Relaxed point defects in ZnGa2GeN4 (Pmn21)

Each is one defect in a periodic cell, named by the atoms that it adds and removes. Nearby atoms may have rearranged, and its site needn't be the most stable one. Unless it was free, the lattice is the bulk crystal's, which may come from another functional.

N in place of one Ga atom (Ga15Ge8N33Zn8, charge -1, atomic moments summing to 0.8 μB), loosely relaxed in r2SCAN:
64
Lattice="6.3952 5.4794 -5.1858 6.3952 -5.4794 -5.1858 -6.3952 5.4794 -5.1858" pbc="T T T"
Ge 6.462 4.496 -12.955
Zn 3.215 4.621 -12.974
N 7.939 3.588 -12.316
N 4.903 3.683 -12.321
N 3.275 6.535 -12.254
Ge 3.18 0.933 -10.458
Zn 6.364 0.921 -10.38
Ge 9.606 0.941 -10.36
N 1.628 1.846 -10.424
Ga 8.001 3.628 -10.371
Ga 1.6 3.703 -10.368
Ga 4.773 3.658 -10.372
Ge 3.218 6.429 -10.384
Ga 1.605 9.14 -10.379
N 3.209 4.658 -9.808
N 4.646 1.833 -9.714
N 8.078 1.81 -9.713
N 6.394 4.441 -9.669
N 1.69 7.302 -9.745
N 0.002 4.501 -9.627
N -0.001 9.928 -9.636
Zn 3.191 -0.945 -7.787
Ge 6.377 -0.888 -7.796
Ga -1.441 1.841 -7.758
Ga 4.622 1.828 -7.779
Ga 7.98 1.818 -7.77
Zn -3.172 4.535 -7.799
Ge 6.369 4.516 -7.795
Zn 3.164 4.578 -7.761
Ga -1.577 7.314 -7.838
Ga 1.609 7.254 -7.787
N 1.614 1.319 -7.687
Ge 0.062 4.549 -7.74
N 7.91 -1.674 -7.158
N 6.294 0.897 -7.235
N -3.092 6.418 -7.153
N -0.012 6.371 -7.236
N 4.889 -1.812 -7.121
N 0.334 0.823 -7.133
N -1.472 3.648 -7.127
N 4.851 3.634 -7.135
N 7.899 3.649 -7.136
N 2.851 0.966 -7.02
N 1.542 3.795 -7.049
N 3.221 6.519 -7.044
Zn 6.369 -4.61 -5.174
Ga 4.817 -1.809 -5.166
Zn 6.373 0.901 -5.195
Ga -1.601 3.677 -5.193
Ga 1.586 3.677 -5.173
Ga 4.772 3.668 -5.195
Zn 0.055 0.925 -5.075
Ge 3.073 0.954 -5.09
N 3.186 -0.864 -4.641
N 4.668 1.827 -4.607
N -3.207 4.641 -4.631
N 3.216 4.651 -4.614
N 4.728 -3.646 -4.508
N -1.678 1.847 -4.548
N -0.034 4.512 -4.468
N 1.657 1.89 -4.371
Ga -1.59 1.829 -2.598
Ga 1.595 1.858 -2.313
N -0.065 0.798 -2.065

N in place of one Ga atom (Ga15Ge8N33Zn8, charge -3, atomic moments summing to 0.7 μB), loosely relaxed in r2SCAN:
64
Lattice="6.3952 5.4794 -5.1858 6.3952 -5.4794 -5.1858 -6.3952 5.4794 -5.1858" pbc="T T T"
Zn 3.18 4.57 -12.924
Ge 6.382 4.57 -12.942
N 4.873 3.607 -12.34
N 7.886 3.604 -12.333
N 3.171 6.51 -12.288
Ge 3.201 0.904 -10.411
Ge 9.578 0.904 -10.374
N 1.625 1.753 -10.364
Ga 4.823 3.639 -10.412
Ga 8.007 3.635 -10.4
Ge 3.225 6.434 -10.432
Ga 1.601 9.129 -10.356
Zn 6.367 0.887 -10.348
Ga 1.647 3.588 -9.988
N 3.312 4.693 -9.892
N 4.681 1.827 -9.71
N 8.068 1.804 -9.74
N 6.424 4.433 -9.664
N 1.693 7.281 -9.741
N -0.071 4.482 -9.611
N -0.002 9.909 -9.633
N 2.111 3.347 -8
Zn 3.497 4.67 -7.871
Zn 3.155 -0.856 -7.752
Ge 6.408 -0.934 -7.754
Ga -1.557 1.785 -7.771
Ga 7.965 1.814 -7.789
Ge 6.436 4.528 -7.797
Ge -0.179 4.56 -7.753
Ga -1.591 7.296 -7.816
Ga 1.582 7.265 -7.796
Ga 4.694 1.819 -7.748
N -0.108 0.782 -7.164
N 6.379 0.864 -7.246
N -0.017 6.336 -7.205
N 4.887 -1.854 -7.139
N 7.906 -1.736 -7.067
N -1.632 3.62 -7.106
N 4.987 3.626 -7.099
N 7.918 3.635 -7.117
N -3.091 6.395 -7.113
N 3.194 6.482 -7.065
N 3.283 0.905 -6.985
N 1.23 3.645 -7.001
Ga 4.778 -1.839 -5.206
Zn 0.068 0.918 -5.211
Ge 3.183 0.922 -5.191
Zn 6.385 0.873 -5.221
Ga 4.802 3.629 -5.177
Ga -1.618 3.654 -5.166
Zn 6.341 -4.636 -5.144
Ga 1.587 3.576 -5.112
N 3.182 -0.891 -4.627
N -3.205 4.611 -4.606
N 3.201 4.605 -4.636
N 4.679 -3.667 -4.543
N -1.683 1.839 -4.547
N 4.727 1.814 -4.544
N -0.017 4.466 -4.456
N 1.71 1.796 -4.391
Zn 3.155 -0.931 -2.628
Ga -1.585 1.821 -2.614
Ga 1.609 1.844 -2.278
N -0.058 0.803 -2.059

N in place of one Ga atom (Ga15Ge8N33Zn8, charge +3, atomic moments summing to 0.7 μB), loosely relaxed in r2SCAN:
64
Lattice="6.3952 5.4794 -5.1858 6.3952 -5.4794 -5.1858 -6.3952 5.4794 -5.1858" pbc="T T T"
Ge 6.38 4.476 -12.978
N 4.869 3.598 -12.334
N 7.9 3.647 -12.316
N 3.162 6.462 -12.252
Zn 6.436 0.875 -10.395
Ge 9.555 0.944 -10.374
Ga 4.808 3.675 -10.393
Ga 7.976 3.668 -10.373
Ge 3.183 6.44 -10.381
Ga 1.609 9.139 -10.391
Ge 3.285 0.915 -10.285
Ga 1.612 3.749 -10.339
N 3.219 4.65 -9.802
N 4.773 1.844 -9.733
N 8.069 1.845 -9.725
N -0.019 4.464 -9.689
N 1.666 7.317 -9.738
N 0.016 9.967 -9.656
N 6.39 4.49 -9.649
N 1.935 2.02 -9.203
N 2.124 2.188 -7.881
Ge -0.021 4.475 -7.856
Zn 3.144 -0.929 -7.803
Ge 6.398 -0.946 -7.792
Zn 9.579 -0.924 -7.777
Ga -1.664 1.829 -7.797
Ga 7.979 1.83 -7.784
Ga 4.901 1.886 -7.826
Ge 6.423 4.561 -7.784
Zn 3.348 4.673 -7.81
Ga -1.604 7.243 -7.767
Ga 1.591 7.293 -7.801
N 1.643 3.316 -7.252
N 4.848 -1.781 -7.164
N 6.374 0.834 -7.22
N 2.979 1.319 -7.221
N 0.037 6.235 -7.242
N 7.892 -1.844 -7.077
N -0.239 0.722 -7.113
N -1.498 3.641 -7.139
N 4.912 3.662 -7.117
N 7.928 3.665 -7.147
N 3.184 6.492 -7.06
N -3.234 6.506 -6.963
Zn 6.197 -4.662 -5.204
Ga 4.763 -1.796 -5.229
Zn -0.015 0.912 -5.168
Zn 6.381 0.912 -5.188
Ge 3.121 1.005 -5.177
Ga 1.633 3.605 -5.151
Ga -1.588 3.655 -5.187
Ga 4.793 3.657 -5.174
N 3.18 -0.787 -4.704
N 3.187 4.629 -4.654
N 4.672 1.823 -4.559
N -3.193 4.631 -4.61
N 4.673 -3.615 -4.546
N -1.702 1.839 -4.541
N 1.633 1.821 -4.487
N 0.034 4.452 -4.499
Zn 3.195 -0.871 -2.603
Ga -1.612 1.851 -2.604
Ga 1.578 1.824 -2.541
N -0.015 0.867 -1.998

N in place of one Ge atom (Ga16Ge7N33Zn8, charge +1), loosely relaxed in r2SCAN:
64
Lattice="6.3952 5.4794 -5.1858 6.3952 -5.4794 -5.1858 -6.3952 5.4794 -5.1858" pbc="T T T"
Ge 6.386 4.496 -12.987
Zn 3.2 4.571 -12.957
N 4.894 3.56 -12.342
N 7.877 3.559 -12.342
N 3.242 6.545 -12.265
Zn 6.383 0.847 -10.395
Ge 3.182 0.941 -10.373
Ge 9.588 0.941 -10.374
Ga 4.794 3.638 -10.389
Ga 7.976 3.638 -10.388
Ge 3.217 6.44 -10.389
Ga 1.599 9.126 -10.38
Ga 1.597 3.684 -10.269
Zn -0.009 6.357 -10.304
N 3.218 4.653 -9.827
N 1.671 1.834 -9.726
N 4.715 1.808 -9.742
N 8.054 1.806 -9.742
N 6.385 4.467 -9.668
N 1.684 7.289 -9.737
N -0.009 9.943 -9.674
N -0.01 4.462 -9.322
Zn 3.177 -0.909 -7.768
Ga -1.531 1.849 -7.804
Ga 4.788 1.821 -7.782
Ga 7.981 1.821 -7.782
Ga 1.51 1.85 -7.804
N -0.012 4.507 -7.764
Ge 6.386 4.548 -7.795
Zn 3.168 4.61 -7.798
Ga -1.607 7.188 -7.807
Ga 1.588 7.186 -7.806
Ge 6.385 -0.919 -7.731
N -0.01 5.964 -7.305
N -0.01 0.805 -7.218
N 6.385 0.856 -7.168
N -1.258 3.804 -7.248
N 1.239 3.802 -7.247
N 4.885 -1.793 -7.05
N 7.887 -1.792 -7.05
N 3.133 1.066 -7.079
N 4.854 3.658 -7.147
N 7.917 3.658 -7.147
N -3.23 6.487 -7.06
N 3.211 6.486 -7.06
Zn 6.386 -4.587 -5.207
Zn -0.009 0.897 -5.175
Ge 3.158 0.959 -5.203
Ga 4.777 3.646 -5.194
Ga -1.556 3.713 -5.216
Ga 1.535 3.713 -5.218
Ga 4.777 -1.797 -5.084
N -3.189 4.626 -4.653
N 3.17 4.625 -4.656
N 3.157 -0.827 -4.639
N 4.692 1.808 -4.552
N -1.682 1.883 -4.562
N 1.663 1.883 -4.562
N 4.704 -3.647 -4.541
N -0.01 4.485 -4.41
Zn 3.212 -0.87 -2.609
Ga -1.597 1.863 -2.589
Ga 1.579 1.864 -2.59
N -0.009 0.859 -2.058

N in place of one Ge atom (Ga16Ge7N33Zn8, charge -1), loosely relaxed in r2SCAN:
64
Lattice="6.3952 5.4794 -5.1858 6.3952 -5.4794 -5.1858 -6.3952 5.4794 -5.1858" pbc="T T T"
Ge 6.378 4.517 -12.984
Zn 3.193 4.615 -12.901
N 7.853 3.535 -12.356
N 4.876 3.616 -12.32
N 3.264 6.594 -12.263
Zn 6.387 0.82 -10.461
Ge 3.18 0.948 -10.367
Ge 9.597 0.944 -10.367
Ga 4.778 3.647 -10.371
Ga 7.966 3.635 -10.409
Ge 3.216 6.452 -10.394
Ga 1.609 9.128 -10.383
Ga 1.536 3.712 -10.169
N 8.047 1.807 -9.759
N 3.209 4.672 -9.82
N 1.672 1.827 -9.699
N 4.721 1.808 -9.738
N 6.384 4.47 -9.671
N 1.676 7.29 -9.746
N 0.002 9.943 -9.67
N -0.131 4.563 -9.394
N -0.209 4.672 -7.876
Zn 3.192 -1.009 -7.803
Ge 6.403 -0.931 -7.766
Ga 4.786 1.801 -7.77
Ga 7.996 1.83 -7.799
Ga -1.496 1.927 -7.809
Ge 6.418 4.542 -7.795
Zn 3.224 4.569 -7.766
Ga 1.526 7.141 -7.808
Ga -1.664 7.271 -7.822
Ga 1.644 1.808 -7.735
N -0.155 6.082 -7.381
N -1.37 3.895 -7.316
N 0.013 0.825 -7.224
N 6.412 0.85 -7.205
N 4.912 -1.837 -7.096
N 3.237 0.854 -7.088
N 4.947 3.633 -7.141
N 7.939 3.66 -7.15
N 3.195 6.493 -7.061
N 7.883 -1.783 -7.005
N 1.905 3.452 -7.001
N -3.248 6.506 -7.045
Ga -1.516 3.729 -5.289
Zn 6.389 -4.576 -5.182
Zn 0.008 0.913 -5.181
Ge 3.151 0.939 -5.218
Zn 6.349 0.906 -5.161
Ga 1.665 3.64 -5.21
Ga 4.763 3.676 -5.211
Ga 4.759 -1.773 -5.141
N -3.168 4.618 -4.675
N 4.709 -3.617 -4.551
N 3.133 -0.846 -4.648
N 4.656 1.847 -4.575
N -1.677 1.895 -4.58
N 3.227 4.676 -4.552
N 1.67 1.815 -4.473
N 0.049 4.46 -4.452
Zn 3.193 -0.857 -2.621
Ga -1.603 1.837 -2.609
Ga 1.563 1.866 -2.539
N -0.024 0.845 -2.037

N in place of one Ge atom (Ga16Ge7N33Zn8, charge -3), loosely relaxed in r2SCAN:
64
Lattice="6.3952 5.4794 -5.1858 6.3952 -5.4794 -5.1858 -6.3952 5.4794 -5.1858" pbc="T T T"
Ge 6.393 4.512 -12.977
Zn 3.257 4.634 -12.974
N 7.85 3.525 -12.335
N 4.887 3.632 -12.322
N 3.265 6.579 -12.253
Zn 0.009 0.922 -10.359
Ge 3.177 0.936 -10.354
Ge 9.636 0.952 -10.362
Ga 4.801 3.645 -10.383
Ga 7.993 3.631 -10.398
Ga 1.649 3.651 -10.391
Zn -0.011 6.439 -10.359
Ge 3.21 6.429 -10.384
Ga 1.622 9.121 -10.361
Zn 6.398 0.774 -10.307
N 3.235 4.648 -9.815
N 1.685 1.836 -9.69
N 4.695 1.826 -9.725
N 8.099 1.818 -9.745
N 6.403 4.453 -9.652
N 1.699 7.294 -9.69
N 0.008 9.944 -9.669
N -0.794 4.964 -7.876
Zn 3.149 -0.978 -7.782
Ga 4.806 1.814 -7.783
Ga 8.019 1.844 -7.801
Zn 3.138 4.534 -7.751
Ge 6.407 4.534 -7.774
Zn -3.161 4.601 -7.773
Ga -1.627 7.22 -7.76
Ga 1.63 1.872 -7.721
Ga -1.473 1.991 -7.726
Ga 1.501 7.084 -7.732
Ge 6.429 -0.959 -7.443
N 6.427 0.945 -7.28
N 4.787 -1.902 -7.194
N 8.076 -1.877 -7.193
N 0.037 0.813 -7.226
N 3.24 0.917 -7.067
N 4.904 3.651 -7.136
N 7.925 3.666 -7.125
N -1.438 3.862 -7.063
N -0.167 6.134 -7.143
N 1.648 3.573 -7.042
N -3.245 6.479 -7.025
N 3.219 6.456 -7.049
N 6.428 -0.947 -5.348
Ga 4.796 -1.798 -5.208
Zn 0.016 0.893 -5.197
Ge 3.207 0.914 -5.197
Ga 1.593 3.666 -5.189
Ga 4.777 3.666 -5.198
Ga -1.51 3.731 -5.123
N 3.173 -0.872 -4.634
N -1.669 1.835 -4.577
N -3.204 4.634 -4.613
N 3.236 4.668 -4.606
N 4.741 -3.608 -4.497
N 1.696 1.781 -4.539
N 4.689 1.851 -4.527
N 0.052 4.436 -4.27
Ga -1.613 1.801 -2.631
Ga 1.607 1.816 -2.618
N -0.004 0.845 -2.041

N in place of one Ge atom (Ga16Ge7N33Zn8, charge -5), loosely relaxed in r2SCAN:
64
Lattice="6.3952 5.4794 -5.1858 6.3952 -5.4794 -5.1858 -6.3952 5.4794 -5.1858" pbc="T T T"
Ge 6.379 4.542 -12.941
N 7.962 3.754 -12.358
N 4.85 3.84 -12.312
N 3.147 6.489 -12.214
Ga 4.808 3.63 -10.462
Zn 0.007 0.919 -10.367
Ge 3.202 0.943 -10.385
Ge 9.644 0.969 -10.371
Ga 7.963 3.639 -10.437
Ga 1.681 3.657 -10.415
Ge 3.201 6.41 -10.352
Zn 6.423 0.821 -10.27
Ga 1.624 9.165 -10.333
N 3.237 4.639 -9.777
N 1.685 1.835 -9.725
N 4.661 1.859 -9.704
N 8.159 1.862 -9.697
N 1.725 7.347 -9.681
N 6.377 4.446 -9.635
N 0.001 9.954 -9.646
N -1.057 4.404 -8.186
Ga -1.366 6.338 -7.92
Zn 3.257 -0.89 -7.778
Zn 9.61 -0.893 -7.809
Ga 7.991 1.841 -7.787
Ga 4.766 1.871 -7.787
Ge 6.335 4.537 -7.763
Ga -1.597 1.793 -7.725
Ga 1.591 1.916 -7.748
Zn 3.094 4.582 -7.732
Ga 1.584 7.328 -7.717
Ge 6.407 -0.97 -7.411
N 6.38 0.958 -7.332
N 8.053 -1.93 -7.211
N 0.032 0.872 -7.221
N 4.799 -1.882 -7.096
N 3.216 0.993 -7.089
N -1.744 3.59 -7.124
N 7.802 3.631 -7.076
N 4.848 3.677 -7.076
N -3.189 6.382 -7.055
N 3.231 6.507 -7.055
N 1.608 3.605 -7.047
N 0.041 6.855 -6.898
N 6.511 -0.867 -5.393
Zn 6.447 1.041 -5.256
Zn 0.01 0.886 -5.191
Ge 3.18 0.915 -5.23
Ga -1.518 3.709 -5.199
Ga 1.569 3.685 -5.2
Ga 4.773 3.617 -5.103
Ga 4.899 -1.693 -4.84
N 3.078 -0.842 -4.654
N -1.674 1.832 -4.556
N 1.69 1.805 -4.554
N -3.179 4.647 -4.62
N 3.213 4.67 -4.625
N 4.751 -3.654 -4.488
N 4.706 1.753 -4.531
N 0.017 4.45 -4.296
Zn 3.014 -0.971 -2.615
Ga 1.681 1.775 -2.634
Ga -1.585 1.857 -2.597
N 0.016 0.848 -2.049

N in place of one Ge atom (Ga16Ge7N33Zn8, charge -2, atomic moments summing to 0.7 μB), loosely relaxed in r2SCAN:
64
Lattice="6.3952 5.4794 -5.1858 6.3952 -5.4794 -5.1858 -6.3952 5.4794 -5.1858" pbc="T T T"
Ge 6.387 4.534 -12.976
Zn 3.248 4.634 -12.969
N 7.844 3.544 -12.332
N 4.897 3.634 -12.31
N 3.26 6.59 -12.254
Zn 0.004 0.922 -10.362
Ge 3.175 0.939 -10.366
Ge 9.621 0.945 -10.365
Ga 7.996 3.639 -10.392
Ga 1.639 3.655 -10.39
Ga 4.798 3.655 -10.366
Ge 3.204 6.432 -10.383
Ga 1.611 9.124 -10.358
Zn 6.387 0.787 -10.278
N 8.09 1.82 -9.752
N 3.226 4.653 -9.814
N 1.682 1.834 -9.699
N 4.691 1.828 -9.734
N 6.406 4.458 -9.65
N 1.688 7.297 -9.692
N 0.003 9.95 -9.664
Zn 3.148 -0.97 -7.797
Ga 4.797 1.813 -7.787
Ga 8.006 1.839 -7.807
Ga -1.499 1.982 -7.751
Zn 3.141 4.534 -7.753
Ge 6.406 4.536 -7.774
Zn -3.185 4.591 -7.771
Ga -1.645 7.276 -7.759
Ga 1.627 1.874 -7.729
N -0.445 4.779 -7.75
Ga 1.495 7.12 -7.748
Ge 6.424 -0.961 -7.446
N 6.417 0.942 -7.284
N 4.78 -1.904 -7.213
N 8.068 -1.878 -7.188
N 0.015 0.84 -7.228
N 3.228 0.919 -7.07
N 4.905 3.648 -7.135
N 7.932 3.663 -7.126
N -1.388 3.908 -7.073
N -0.185 6.088 -7.148
N 3.181 6.46 -7.054
N 1.646 3.575 -7.033
N -3.234 6.47 -7.048
N 6.41 -0.947 -5.337
Ga 4.783 -1.815 -5.246
Zn 0.012 0.895 -5.193
Ge 3.2 0.917 -5.2
Zn 6.382 0.965 -5.194
Ga 1.6 3.661 -5.173
Ga 4.778 3.665 -5.197
Ga -1.512 3.736 -5.091
N 3.189 -0.867 -4.622
N -1.674 1.839 -4.584
N -3.206 4.634 -4.634
N 3.237 4.664 -4.602
N 4.727 -3.61 -4.511
N 1.692 1.78 -4.539
N 4.689 1.842 -4.52
N 0.057 4.441 -4.273
Ga -1.628 1.793 -2.637
Ga 1.595 1.816 -2.619
N -0.016 0.844 -2.04

N in place of one Ge atom (Ga16Ge7N33Zn8, charge -4, atomic moments summing to 0.7 μB), loosely relaxed in r2SCAN:
64
Lattice="6.3952 5.4794 -5.1858 6.3952 -5.4794 -5.1858 -6.3952 5.4794 -5.1858" pbc="T T T"
Ge 6.437 4.473 -12.987
N 7.96 3.642 -12.365
N 4.886 3.674 -12.344
N 3.179 6.447 -12.238
Zn 6.408 0.819 -10.381
Zn 0.022 0.909 -10.381
Ge 3.193 0.97 -10.366
Ge 9.628 0.951 -10.381
Ga 7.997 3.648 -10.439
Ga 1.644 3.668 -10.374
Ga 4.803 3.656 -10.409
Ge 3.212 6.415 -10.366
Ga 1.652 9.151 -10.378
Zn 0.009 6.493 -10.32
N 3.239 4.639 -9.805
N 1.676 1.837 -9.705
N 4.695 1.858 -9.728
N 8.137 1.857 -9.726
N 6.4 4.447 -9.662
N 1.738 7.344 -9.712
N 0.02 9.93 -9.681
N -1.56 4.204 -7.994
Zn 3.245 -0.912 -7.77
Zn 9.605 -0.923 -7.818
Ga 8.017 1.839 -7.801
Ga 4.81 1.852 -7.799
Ge 6.396 4.542 -7.79
Zn 3.129 4.558 -7.757
Ga -1.536 1.639 -7.746
Ga 1.595 1.888 -7.741
Ga -1.532 7.225 -7.749
Ga 1.566 7.233 -7.745
Ge 6.384 -0.932 -7.379
N 6.41 0.978 -7.251
N 8.018 -1.863 -7.168
N 0.077 0.741 -7.213
N 4.799 -1.892 -7.092
N 3.24 0.993 -7.108
N 1.633 3.591 -7.08
N 4.904 3.677 -7.132
N 7.927 3.679 -7.138
N 0.021 6.479 -7.124
N 3.222 6.471 -7.058
N -1.329 3.325 -6.969
N -3.229 6.59 -7.031
N 6.443 -0.893 -5.268
Zn 0.016 0.891 -5.189
Ge 3.178 0.975 -5.246
Ga 1.536 3.71 -5.231
Ga 4.771 3.673 -5.194
Ga -1.51 3.685 -5.103
Ga 4.846 -1.738 -4.788
N 3.088 -0.78 -4.711
N -3.174 4.661 -4.65
N 1.671 1.839 -4.561
N 3.206 4.659 -4.632
N 4.752 -3.709 -4.492
N -1.665 1.798 -4.527
N 4.672 1.858 -4.531
N 0.018 4.487 -4.27
Zn 3.021 -0.691 -2.68
Ga -1.602 1.837 -2.578
Ga 1.593 1.862 -2.638
N 0.018 0.845 -2.05

Zn in place of one N atom (Ga16Ge8N31Zn9, charge +1), loosely relaxed in r2SCAN:
64
Lattice="6.3952 5.4794 -5.1858 6.3952 -5.4794 -5.1858 -6.3952 5.4794 -5.1858" pbc="T T T"
Zn 3.243 4.572 -12.981
Ge 6.387 4.343 -12.911
N 4.816 3.495 -12.335
N 7.962 3.5 -12.334
N 3.256 6.501 -12.29
Ge 3.197 0.911 -10.389
Zn 6.391 0.899 -10.394
Ge 9.586 0.911 -10.39
Ga 4.782 3.603 -10.406
Ga 7.999 3.603 -10.405
Ga 1.602 3.703 -10.417
Ge 3.22 6.411 -10.415
Ga 1.606 9.106 -10.351
Zn -0.002 0.869 -10.34
N 3.223 4.634 -9.856
N 1.688 1.856 -9.798
N 1.704 7.264 -9.757
N 4.696 1.794 -9.726
N 8.087 1.793 -9.726
N -0.003 4.467 -9.668
N 6.39 4.362 -9.608
N -0.004 9.909 -9.647
Ga -1.717 2.084 -7.9
Ga 1.704 2.082 -7.897
Zn 3.143 -0.907 -7.794
Ge 6.391 -0.928 -7.82
Ga 4.793 1.793 -7.795
Ga 7.987 1.792 -7.795
Ge -0.004 4.585 -7.801
Zn 3.276 4.621 -7.825
Ga -1.626 7.208 -7.816
Ga 1.618 7.212 -7.815
Ge 6.392 4.441 -7.718
N 4.876 -1.787 -7.16
N 7.907 -1.787 -7.16
N 6.391 0.838 -7.232
N -0.003 6.337 -7.239
N 3.132 1.022 -7.103
N 4.86 3.605 -7.111
N 7.922 3.604 -7.109
N -1.576 3.824 -7.147
N 1.57 3.826 -7.148
N -3.234 6.46 -7.065
N 3.227 6.463 -7.066
Zn -0.008 0.926 -6.809
Ga 4.787 -1.776 -5.231
Ge 3.168 0.93 -5.228
Zn 6.392 0.895 -5.201
Ga 4.782 3.626 -5.167
Ga -1.613 3.693 -5.209
Ga 1.604 3.693 -5.21
N 3.164 -0.847 -4.669
N 4.7 -3.624 -4.612
N 4.685 1.784 -4.572
N -3.214 4.623 -4.628
N 3.206 4.622 -4.629
Zn -0.002 0.849 -4.468
N -1.692 1.854 -4.549
N 1.686 1.855 -4.547
N -0.004 4.47 -4.496
Zn 3.11 -0.86 -2.638
Ga -1.637 1.871 -2.546
Ga 1.631 1.87 -2.546
N -0.004 0.826 -2.12

Zn in place of one N atom (Ga16Ge8N31Zn9, charge +3), loosely relaxed in r2SCAN:
64
Lattice="6.3952 5.4794 -5.1858 6.3952 -5.4794 -5.1858 -6.3952 5.4794 -5.1858" pbc="T T T"
Ge 6.389 4.512 -13
Zn 3.269 4.616 -12.862
N 4.89 3.615 -12.368
N 7.889 3.651 -12.331
N 3.177 6.51 -12.303
Ge 3.217 0.915 -10.388
Zn 6.387 0.896 -10.393
Ge 9.556 0.951 -10.415
Ga 4.822 3.621 -10.433
Ga 1.6 3.655 -10.432
Ga 7.984 3.654 -10.39
Zn -0.005 6.387 -10.353
Ge 3.175 6.47 -10.439
Ga 1.594 9.144 -10.392
N 3.204 4.645 -9.969
N 1.668 1.823 -9.811
N 8.058 1.816 -9.754
N 1.673 7.316 -9.753
N 4.7 1.826 -9.742
N 0.01 4.445 -9.685
N 6.379 4.466 -9.678
N -0.015 9.948 -9.679
Zn 3.583 4.879 -8.102
Ga 1.538 1.638 -7.921
Zn 3.15 -0.908 -7.79
Ga -1.61 1.824 -7.814
Ga 4.777 1.84 -7.814
Ga 7.963 1.832 -7.816
Ge 0.017 4.531 -7.814
Ge 6.408 4.529 -7.814
Ga -1.597 7.259 -7.808
Ga 1.583 7.317 -7.818
Ge 6.249 -0.852 -7.694
N 7.859 -1.829 -7.272
N -0.035 0.827 -7.243
N 6.359 0.909 -7.191
N 4.841 3.667 -7.16
N 7.902 3.652 -7.151
N 0.021 6.304 -7.239
N 4.807 -1.81 -7.087
N 3.149 1.084 -7.057
N -1.471 3.639 -7.144
N -3.18 6.458 -7.062
N 3.191 6.511 -7.103
Zn 2.207 3.719 -6.614
Zn 6.341 -4.606 -5.214
Ga 4.755 -1.841 -5.152
Zn -0.03 0.892 -5.207
Ge 3.183 0.922 -5.174
Ga 4.824 3.619 -5.196
Ga -1.618 3.66 -5.197
N 3.118 4.565 -4.83
N 4.677 -3.685 -4.56
N 3.176 -0.85 -4.629
N -1.698 1.832 -4.564
N 4.688 1.814 -4.554
N -3.212 4.629 -4.629
N 1.653 1.766 -4.493
N -0.096 4.523 -4.388
Ga 1.537 3.63 -4.268
Zn 3.206 -0.921 -2.602
Ga -1.591 1.884 -2.621
Ga 1.572 1.679 -2.503
N -0.058 0.822 -2.045

Zn in place of one N atom (Ga16Ge8N31Zn9, charge +5), loosely relaxed in r2SCAN:
64
Lattice="6.3952 5.4794 -5.1858 6.3952 -5.4794 -5.1858 -6.3952 5.4794 -5.1858" pbc="T T T"
Ge 6.406 4.484 -12.964
Zn 3.32 4.678 -12.848
N 4.901 3.657 -12.288
N 7.925 3.653 -12.311
N 3.208 6.548 -12.243
Ge 3.219 0.94 -10.446
Zn 6.403 0.906 -10.372
Ge 9.59 0.966 -10.393
Ga 4.788 3.6 -10.364
Ga 8.009 3.618 -10.379
Ga 1.627 3.685 -10.428
Ge 3.178 6.455 -10.386
Ga 1.586 9.139 -10.367
N 1.671 1.838 -9.847
N 4.698 1.794 -9.751
N -0.004 4.508 -9.752
N 3.197 4.646 -9.841
N 8.081 1.805 -9.738
N 1.679 7.32 -9.73
N 6.398 4.334 -9.608
N 0.011 9.969 -9.64
Ga 1.657 1.406 -8.043
Ge -0.256 4.793 -7.994
Ga -1.625 1.779 -7.877
Zn 3.459 4.721 -7.888
Zn 3.19 -0.932 -7.778
Ga 4.801 1.827 -7.82
Ga 7.988 1.817 -7.803
Ga 1.609 7.326 -7.808
Ga -1.647 7.372 -7.821
Ge 6.323 -0.888 -7.734
Ge 6.408 4.482 -7.75
N 7.912 -1.813 -7.255
N 0.01 0.857 -7.212
N 6.383 0.877 -7.237
N -0.016 6.389 -7.226
N 4.854 -1.832 -7.149
N 3.195 1.03 -7.087
N 4.876 3.626 -7.122
N 7.927 3.629 -7.114
N -3.204 6.478 -7.124
N 3.172 6.47 -7.076
N -1.192 3.545 -7.045
Zn 0.347 2.639 -6.09
Zn 6.342 -4.603 -5.23
Ga 4.75 -1.816 -5.232
Ge 3.191 0.956 -5.22
Zn 6.392 0.994 -5.243
Ga 4.824 3.663 -5.192
Ga -1.69 3.725 -5.071
Zn -0.136 0.641 -5.009
N 4.709 -3.616 -4.587
N 3.19 -0.821 -4.636
N -1.676 1.849 -4.556
N 4.676 1.846 -4.559
N 1.619 1.869 -4.629
N -3.242 4.671 -4.632
N 3.329 4.708 -4.569
N -0.002 4.479 -4.453
Ga 1.773 3.785 -4.391
Zn 3.064 -0.859 -2.649
Ga -1.606 1.827 -2.595
Ga 1.53 1.759 -2.545
N -0.039 0.807 -2.068
